Relaxed structures from a DFT study of an O vacancy near the interface of amorphous HfO2 on amorphous InGa3Zn2O8

They can include metastable forms and reference structures, such as a clean host or a free molecule. Learned potentials proposed many of the starting structures, and made any amorphous part.

A reaction's end (Ga30H2Hf40In10O159Zn20, charge +2), relaxed in HSE06:
261
Lattice="11 0 0 0 11 0 0 0 25.96" pbc="T T T"
O 8.102 1.844 0.026
Ga 0.867 4.853 0.142
O 6.164 8.384 0.25
H 4.167 0.635 0.354
O 0.538 1.364 0.426
Ga 1.719 9.476 0.555
O 0.715 7.952 0.693
O 4.254 6.09 0.788
O 3.573 9.128 0.766
Zn 4.603 2.15 0.853
O 10.2 5.905 0.942
O 7.759 10.255 1.064
In 9.758 2.531 1.165
Zn 7.252 1.033 1.678
O 1.75 5.388 1.717
O 7.078 5.716 1.822
Zn 6.938 7.776 1.913
In 9.659 9.935 1.854
O 0.915 10.361 1.977
O 3.038 1.989 2.119
Ga 1.307 1.271 2.184
Ga 0.595 6.793 2.218
O 5.926 2.36 2.296
O 8.861 7.877 2.328
O 0.491 3.002 2.433
Ga 4.404 9.593 2.372
Ga 8.891 5.7 2.51
O 9.234 0.974 2.642
Zn 2.501 3.746 2.733
O 8.94 3.817 2.655
In 3.481 6.523 2.678
Zn 6.006 4.234 2.811
O 5.746 10.825 2.821
O 1.872 7.914 2.991
O 5.122 7.957 3.034
Zn 4.284 1.231 3.521
O 4.167 4.668 3.46
O 10.61 5.922 3.545
O 3.268 10.341 3.545
Ga 1.503 9.66 3.756
Ga 0.003 4.103 3.863
O 10.292 9.618 3.945
O 1.11 0.763 4.12
Zn 8.201 2.748 4.127
O 8.184 6.125 4.29
Ga 6.743 10.653 4.335
In 9.135 7.949 4.511
O 1.716 4.027 4.619
In 10.079 0.648 4.67
O 7.16 8.915 4.693
O 6.644 3.689 4.801
Ga 5.602 7.905 4.821
O 3.171 6.553 4.928
O 7.981 0.849 5.093
O 3.777 2.184 5.113
O 10.039 3.015 5.064
Ga 3.307 4.739 5.246
O 1.539 9.128 5.548
Ga 7.265 5.233 5.556
O 5.629 0.165 5.713
O 5.863 6.382 5.724
In 2.032 1.42 5.903
Zn 5.243 2.917 6.095
Ga 2.646 7.81 6.087
O 4.476 8.546 6.256
O 9.714 7.923 6.489
O 10.854 0.334 6.629
Ga 10.516 3.455 6.825
Zn 0.046 9.305 6.786
Ga 7.093 0.607 6.915
O 4.135 4.423 6.87
Ga 4.598 10.26 6.946
O 1.177 2.748 7.231
O 8.006 5.115 7.23
O 10.611 5.223 7.204
O 2.977 0.021 7.284
Zn 5.624 7.124 7.448
O 6.405 2.223 7.477
Ga 9.17 6.572 7.617
O 2.029 7.388 7.749
O 9.315 2.449 7.781
O 8.419 10.654 7.796
Ga 9.898 0.714 8.216
O 7.404 7.549 8.212
O 5.969 10.434 8.166
Zn 0.923 5.863 8.363
In 7.738 3.534 8.671
O 0.455 9.736 8.695
Ga 4.198 4.615 8.793
Ga 7.516 9.309 8.83
Ga 2.218 10.334 8.848
O 4.538 6.609 8.922
Zn 1.752 2.614 9.004
Zn 5.427 1.611 9.143
O 3.771 2.821 9.166
O 10.21 6.84 9.246
O 6.033 4.584 9.489
Ga 2.862 7.372 9.453
O 3.529 9.175 9.457
O 2.389 5.411 9.618
O 1.936 0.751 9.934
Ga 10.755 8.65 10.047
O 9.875 0.914 10.071
O 7.141 2.019 10.081
O 8.961 9.236 10.14
In 6.328 6.574 10.189
O 6.399 8.857 10.38
O 8.844 4.134 10.483
O 4.785 0.604 10.623
O 1.401 7.812 10.622
O 1.118 3.104 10.743
Ga 9.54 5.838 10.721
Ga 4.815 9.808 10.729
Ga 8.272 0.905 11.019
Zn 0.48 0.401 11.121
In 3.312 1.934 11.19
O 8.117 6.832 11.175
Ga 1.85 4.741 11.425
Zn 7.255 3.459 11.582
O 3.553 3.958 11.691
O 10.977 5.281 11.702
Ga 7.923 8.792 11.668
O 5.102 6.618 11.862
O 0.109 9.553 11.861
In 10.285 3.104 12.045
O 7.638 10.655 12.198
O 4.484 9.28 12.406
O 8.358 2.063 12.504
Ga 4.721 5.01 12.546
Ga 1.151 7.987 12.513
O 0.01 1.255 12.809
O 2.12 6.276 12.839
O 2.845 0.907 12.915
O 6.235 4.091 12.997
Zn 5.699 7.978 13.204
O 1.294 3.676 13.32
O 10.595 7.352 13.403
O 7.593 8.221 13.357
Zn 10.411 10.394 13.468
Zn 3.442 10.174 13.647
O 9.722 4.149 13.841
Hf 0.262 5.471 13.88
Hf 7.424 0.783 14.098
Hf 1.581 1.895 14.104
O 2.099 8.578 14.079
O 4.313 5.209 14.388
Zn 8.929 7.436 14.514
O 5.739 2.006 14.741
Hf 3.179 6.885 14.726
O 8.949 10.669 14.72
O 4.927 7.898 14.976
Hf 5.76 3.994 15.067
O 0.564 10.802 15.06
O 6.128 10.59 15.251
O 8.473 2.109 15.354
O 1.671 5.628 15.378
O 3.035 2.391 15.503
O 3.297 10.543 15.532
O 7.354 5.023 15.634
O 10.095 5.906 15.628
O 0.397 2.211 15.743
Hf 9.158 4.049 15.845
Hf 9.961 0.84 16.102
Hf 4.611 0.937 16.12
O 7.974 7.858 16.148
Hf 1.573 9.434 16.161
Hf 6.183 8.837 16.405
O 2.707 7.653 16.604
O -0.001 8.086 16.704
Hf 1.836 2.973 17.147
O 5.422 3.994 17.068
O 10.963 4.094 17.101
Hf 0.68 6.176 17.075
O 10.14 10.372 17.494
O 5.982 1.233 17.594
O 5.512 7.198 17.577
Hf 9.146 8.485 17.722
O 8.461 4.276 17.781
Hf 6.861 5.61 17.818
O 9.552 1.834 17.885
O 3.524 1.864 17.882
O 4.949 9.744 17.858
O 7.508 9.692 17.862
O 2.181 10.035 17.912
O 2.181 4.814 18.009
Hf 3.698 8.092 18.423
O 1.087 1.748 18.552
O 8.254 6.849 18.702
Hf 5.29 2.826 18.792
Hf 10.068 3.656 18.941
O 10.761 5.765 18.93
O 1.677 7.516 18.997
Hf 10.087 0.416 19.244
Hf 6.423 10.935 19.159
Hf 2.715 0.478 19.297
O 6.161 4.722 19.485
O 10.136 8.438 19.539
O 3.849 6.415 19.622
O 6.924 2.099 19.815
Hf 1.788 5.623 19.899
O 4.661 0.936 19.973
O 3.33 9.413 20.085
O 8.359 10.807 20.096
O 0.804 10.797 20.168
O 0.771 3.883 20.318
O 4.214 3.435 20.44
O 8.941 4.553 20.419
O 9.911 2.068 20.454
Hf 9.464 6.561 20.451
Hf 0.973 8.789 20.479
O 6.134 9.742 20.836
O 2.421 1.55 21.124
Hf 4.73 5.335 21.142
Hf 7.539 3.325 21.256
O 0.403 6.804 21.265
O 8.034 7.712 21.345
Hf 0.626 2.251 21.484
O 2.667 5.626 21.724
Hf 8.052 9.645 21.766
Hf 4.44 9.05 21.854
O 10.253 9.52 21.888
Hf 4.235 2.029 21.995
O 6.62 4.956 22.043
O 5.258 7.164 21.967
O 2.274 8.485 22.104
O 6.232 2.199 22.594
O 4.331 10.988 22.556
O 9.13 5.932 22.697
O 8.682 2.879 22.921
O 4.216 4 22.902
Hf 1.629 6.83 23.018
Hf 7.146 6.75 22.979
O 0.561 3.455 23.088
O 0.362 0.966 23.22
O 6.804 8.806 23.302
O 8.639 10.541 23.581
Hf 9.795 4.375 23.723
Hf 10.662 10.151 23.704
O 3.118 1.715 23.94
O 0.324 8.224 23.922
O 4.106 8.93 23.969
Hf 7.151 2.612 24.438
O 3.052 6.42 24.39
O 0.31 5.808 24.503
O 5.718 6.116 24.536
Hf 3.813 10.849 24.476
Hf 1.243 2.143 24.676
Hf 4.061 4.627 24.716
O 8.034 4.395 24.826
O 6.023 0.062 24.906
O 8.236 7.359 24.91
O 1.819 10.441 24.951
Hf 7.63 9.473 25.117
O 5.447 3.272 25.421
Hf 10.221 7.386 25.381
Hf 4.503 7.584 25.441
O 10.643 3.533 25.491
O 2.326 3.812 25.45
O 9.772 9.447 25.603
H 5.939 0.206 25.852
Zn 7.088 5.68 25.886

A reaction's end (Ga30H2Hf40In10O159Zn20, charge +2), relaxed in HSE06:
261
Lattice="11 0 0 0 11 0 0 0 25.96" pbc="T T T"
O 6.356 8.367 0.073
Ga 0.891 4.869 0.161
O 0.578 1.316 0.388
H 4.608 0.418 0.48
Ga 1.838 9.408 0.567
H 3.901 0.598 0.704
O 0.697 7.99 0.713
O 4.358 6.062 0.765
O 3.684 9.016 0.814
O 10.308 5.885 0.972
In 9.747 2.447 1.102
Zn 4.82 2.54 1.181
O 7.711 10.023 1.377
Zn 7.288 0.914 1.687
O 1.827 5.395 1.722
O 7.159 5.763 1.842
Zn 7.111 7.908 1.804
In 9.754 9.879 1.851
O 1.002 10.342 1.966
Ga 1.342 1.246 2.147
O 3.17 1.932 2.099
Ga 0.63 6.779 2.229
O 6.355 2.505 2.325
O 9.039 7.807 2.319
O 0.579 2.964 2.39
Ga 4.439 9.524 2.425
Ga 8.968 5.7 2.507
O 9.34 0.93 2.588
O 9.08 3.798 2.647
In 3.535 6.5 2.637
Zn 2.502 3.717 2.73
O 5.653 10.925 2.829
Zn 6.119 4.398 2.918
O 1.913 7.896 2.985
O 5.201 7.921 3.021
O 4.206 4.617 3.426
O 10.671 5.89 3.568
O 3.283 10.228 3.61
Zn 4.098 1.041 3.701
Ga 10.99 4.044 3.814
Ga 1.486 9.617 3.772
Zn 8.112 2.712 3.981
O 10.362 9.618 3.955
O 1.171 0.758 4.109
O 8.244 6.108 4.306
Ga 6.759 10.658 4.278
In 9.201 7.932 4.508
In 10.114 0.687 4.644
O 1.725 3.993 4.598
O 7.216 8.927 4.619
O 6.675 3.717 4.836
Ga 5.68 7.889 4.803
O 3.218 6.524 4.9
O 7.995 0.854 5.024
O 10.055 2.972 5.048
O 3.754 2.166 5.178
Ga 3.301 4.712 5.232
Ga 7.338 5.235 5.593
O 1.559 9.09 5.561
O 5.649 0.14 5.679
O 5.926 6.382 5.727
In 1.987 1.408 5.962
Zn 5.255 2.936 6.094
Ga 2.689 7.779 6.068
O 4.518 8.531 6.231
O 9.728 7.942 6.495
O 10.898 0.351 6.615
Ga 10.514 3.472 6.799
Zn 0.08 9.304 6.793
Ga 7.111 0.607 6.876
O 4.144 4.433 6.86
Ga 4.618 10.245 6.929
O 10.626 5.24 7.178
O 2.998 0.001 7.287
O 1.175 2.784 7.251
O 8.039 5.121 7.272
Zn 5.635 7.127 7.442
O 6.42 2.214 7.459
Ga 9.193 6.59 7.628
O 2.065 7.373 7.734
O 9.326 2.456 7.766
O 8.444 10.661 7.757
O 5.993 10.438 8.14
Ga 9.913 0.727 8.202
O 7.42 7.561 8.2
Zn 0.946 5.856 8.34
In 7.753 3.525 8.677
O 0.477 9.744 8.692
Ga 4.211 4.615 8.787
Ga 7.533 9.321 8.813
O 4.553 6.605 8.915
Ga 2.243 10.333 8.861
Zn 1.757 2.632 9.018
Zn 5.438 1.602 9.123
O 3.782 2.823 9.16
O 10.233 6.847 9.244
Ga 2.875 7.369 9.45
O 6.046 4.581 9.487
O 3.551 9.169 9.461
O 2.397 5.412 9.614
O 1.951 0.76 9.934
Ga 10.769 8.663 10.045
O 9.883 0.92 10.058
O 7.149 2.013 10.073
O 8.971 9.248 10.123
In 6.341 6.578 10.179
O 6.415 8.866 10.367
O 8.856 4.136 10.486
O 4.794 0.604 10.606
O 1.418 7.83 10.616
Ga 9.552 5.842 10.714
Ga 4.833 9.808 10.732
O 1.114 3.11 10.75
Ga 8.284 0.907 11.016
Zn 0.489 0.419 11.118
In 3.334 1.938 11.19
O 8.13 6.84 11.157
Ga 1.85 4.748 11.423
Zn 7.255 3.46 11.575
O 3.55 3.967 11.684
O 10.991 5.301 11.695
Ga 7.935 8.796 11.657
O 5.109 6.639 11.848
O 0.111 9.569 11.85
In 10.285 3.114 12.042
O 7.654 10.656 12.196
O 4.514 9.306 12.416
O 8.357 2.067 12.5
Ga 4.716 5.033 12.527
Ga 1.159 8.007 12.506
O 0.013 1.265 12.807
O 2.125 6.294 12.838
O 2.854 0.923 12.916
O 6.218 4.093 12.973
Zn 5.713 7.986 13.212
O 1.29 3.692 13.325
O 7.607 8.22 13.344
O 10.603 7.378 13.394
Zn 10.4 10.404 13.463
Zn 3.46 10.19 13.654
O 9.716 4.177 13.812
Hf 0.261 5.496 13.872
Hf 7.42 0.79 14.099
Hf 1.583 1.911 14.102
O 2.108 8.603 14.067
O 4.303 5.233 14.367
Zn 8.929 7.452 14.525
O 5.738 2.013 14.725
Hf 3.174 6.905 14.72
O 8.942 10.681 14.726
Hf 5.738 4.005 15.044
O 4.917 7.924 14.973
O 0.541 10.801 15.057
O 8.476 2.125 15.344
O 6.123 10.608 15.273
O 1.659 5.654 15.38
O 3.04 2.432 15.492
O 3.297 10.574 15.537
O 7.322 5.053 15.589
O 10.073 5.942 15.605
O 0.411 2.197 15.752
Hf 9.126 4.087 15.806
Hf 9.949 0.853 16.112
Hf 4.598 0.98 16.12
O 7.949 7.896 16.148
Hf 1.561 9.453 16.153
Hf 6.162 8.856 16.426
O 2.689 7.675 16.598
O 10.98 8.111 16.706
O 5.41 3.96 17.035
Hf 1.822 3.003 17.141
O 10.941 4.117 17.064
Hf 0.662 6.202 17.077
O 10.09 10.39 17.514
O 5.943 1.218 17.627
O 5.47 7.191 17.553
O 8.43 4.278 17.722
Hf 9.12 8.5 17.736
Hf 6.835 5.625 17.799
O 9.513 1.833 17.9
O 3.488 1.885 17.88
O 4.93 9.721 17.921
O 7.469 9.692 17.907
O 2.132 10.1 17.891
O 2.159 4.837 18.025
Hf 3.67 8.09 18.413
O 1.045 1.812 18.561
O 8.224 6.853 18.685
Hf 5.262 2.852 18.796
Hf 10.035 3.65 18.903
O 10.735 5.768 18.917
O 1.637 7.512 18.974
Hf 6.363 10.929 19.202
Hf 10.015 0.414 19.273
Hf 2.629 0.525 19.302
O 6.053 4.785 19.428
O 10.109 8.447 19.55
O 3.824 6.498 19.686
O 6.867 2.116 19.846
Hf 1.753 5.629 19.919
O 4.59 0.956 19.986
O 3.226 9.412 20.067
O 8.298 10.81 20.128
O 0.742 10.791 20.163
O 0.694 3.919 20.348
O 8.832 4.524 20.28
O 4.148 3.474 20.412
Hf 9.432 6.513 20.435
O 9.834 2.082 20.485
Hf 0.955 8.777 20.465
O 6.093 9.739 20.938
O 2.324 1.622 21.131
Hf 4.736 5.352 21.146
Hf 7.592 3.275 21.305
O 0.382 6.826 21.264
O 8.027 7.691 21.348
Hf 0.528 2.318 21.541
O 2.635 5.632 21.745
Hf 4.337 8.995 21.808
Hf 8.032 9.633 21.814
Hf 4.181 2.05 21.938
O 10.161 9.543 21.928
O 6.615 4.908 22.008
O 5.295 7.176 22.022
O 2.241 8.478 22.135
O 4.165 10.962 22.44
O 9.117 5.723 22.487
O 6.179 2.132 22.582
O 4.22 4.008 22.872
O 8.636 2.851 23.002
Hf 7.237 6.67 22.976
Hf 1.596 6.813 23.051
O 0.426 3.467 23.167
O 0.399 0.933 23.254
O 8.564 10.791 23.537
O 7.208 8.694 23.552
Hf 10.552 10.191 23.717
Hf 9.624 4.422 23.921
O 0.266 8.263 23.947
O 4.285 8.947 23.939
O 3.15 1.749 23.951
Hf 7.09 2.257 24.44
O 3.099 6.447 24.376
Hf 3.914 10.879 24.37
O 0.31 5.822 24.516
O 5.775 6.008 24.528
Hf 1.257 2.178 24.669
Hf 4.095 4.6 24.697
O 8.49 6.495 24.787
O 5.932 0.294 24.917
O 2.017 10.419 25.027
O 8.014 3.927 25.138
Hf 7.48 9.957 25.199
O 5.404 3.165 25.44
O 2.34 3.84 25.445
Hf 10.189 7.384 25.404
Hf 4.641 7.543 25.39
O 10.679 3.524 25.562
O 9.581 9.424 25.561
O 8.21 1.306 25.893
Zn 7.119 5.449 25.91
